Relaxed point defects in CaLu2O4 (Pnma)

Each is one defect in a periodic cell, named by the atoms that it adds and removes. Nearby atoms may have rearranged, and its site needn't be the most stable one. Unless it was free, the lattice is the bulk crystal's, which may come from another functional.

One interstitial I atom (Ca12ILu24O48, net moment 1 μB), relaxed in r2SCAN with the lattice free:
85
Lattice="0 -9.9125 0 9.9417 9.9125 0.0089 0.0105 19.825 11.7598" pbc="T T T"
O 1.118 -0.83 0.117
O 1.175 -7.381 0.316
O 1.175 -4.191 0.316
Ca 2.673 -2.618 0.735
O 4.326 -0.83 0.708
Ca 2.673 0.958 0.735
O 4.271 -4.13 0.779
O 4.271 2.47 0.779
Lu 5.799 0.828 1.282
Lu 5.691 4.126 1.296
Lu 5.799 7.425 1.282
Lu 9.124 2.488 1.356
Lu 9.124 5.764 1.356
Lu 9.152 9.083 1.384
Ca 2.366 4.126 1.909
O 7.049 9.083 1.951
O 7.024 2.53 2.075
O 7.024 5.722 2.075
O 9.756 14.039 2.634
O 9.38 7.394 2.727
O 9.38 10.771 2.727
I 2.131 -0.83 2.803
O 4.556 4.126 3.172
O 5.029 0.803 3.363
O 5.029 7.45 3.363
O 2.028 2.498 3.985
O 2.028 5.754 3.985
Ca 7.39 7.403 4.089
Ca 7.39 10.762 4.089
Ca 7.496 14.039 4.147
Lu 4.189 2.454 4.5
Lu 4.189 5.798 4.5
Lu 0.594 0.9 4.626
Lu 0.594 7.352 4.626
Lu 4.371 9.083 4.638
Lu 0.732 4.126 4.655
O 2.002 9.083 5.089
O 9.087 9.083 5.051
O 9.109 12.437 5.091
O 9.109 15.641 5.091
O 6.236 5.736 5.537
O 6.236 12.429 5.537
O 6.285 9.083 5.624
O 3.734 4.126 6.074
O 3.821 7.351 6.112
O 3.821 10.814 6.112
O 0.837 4.126 6.889
O 0.771 7.366 6.919
O 0.771 10.799 6.919
Lu 5.793 10.763 7.125
Lu 5.781 14.039 7.063
Lu 5.793 17.314 7.125
Ca 2.557 9.082 7.24
Lu 9.143 18.995 7.224
Lu 9.2 12.404 7.301
Lu 9.2 15.673 7.301
Ca 2.636 5.728 7.443
Ca 2.636 12.437 7.443
O 7.804 14.039 7.984
O 7.837 17.334 7.973
O 7.837 20.656 7.973
O 4.944 9.082 8.215
O 4.998 12.397 8.261
O 4.998 15.68 8.261
O 9.898 18.995 9.271
O 9.927 22.354 9.349
O 9.927 25.549 9.349
O 2.898 14.039 9.668
O 2.877 10.771 10.096
Ca 7.605 15.655 10.088
O 2.877 17.307 10.096
Ca 7.578 18.995 10.09
Ca 7.605 22.335 10.088
Lu 4.36 12.432 10.289
Lu 4.36 15.646 10.289
Lu 4.365 18.995 10.26
Lu 0.635 10.728 10.382
Lu 0.635 17.349 10.382
Lu 0.827 14.039 10.527
O 5.869 17.325 10.709
O 5.869 20.665 10.709
O 5.849 23.951 10.761
O 8.67 20.661 11.545
O 8.67 27.241 11.545
O 8.661 23.951 11.561
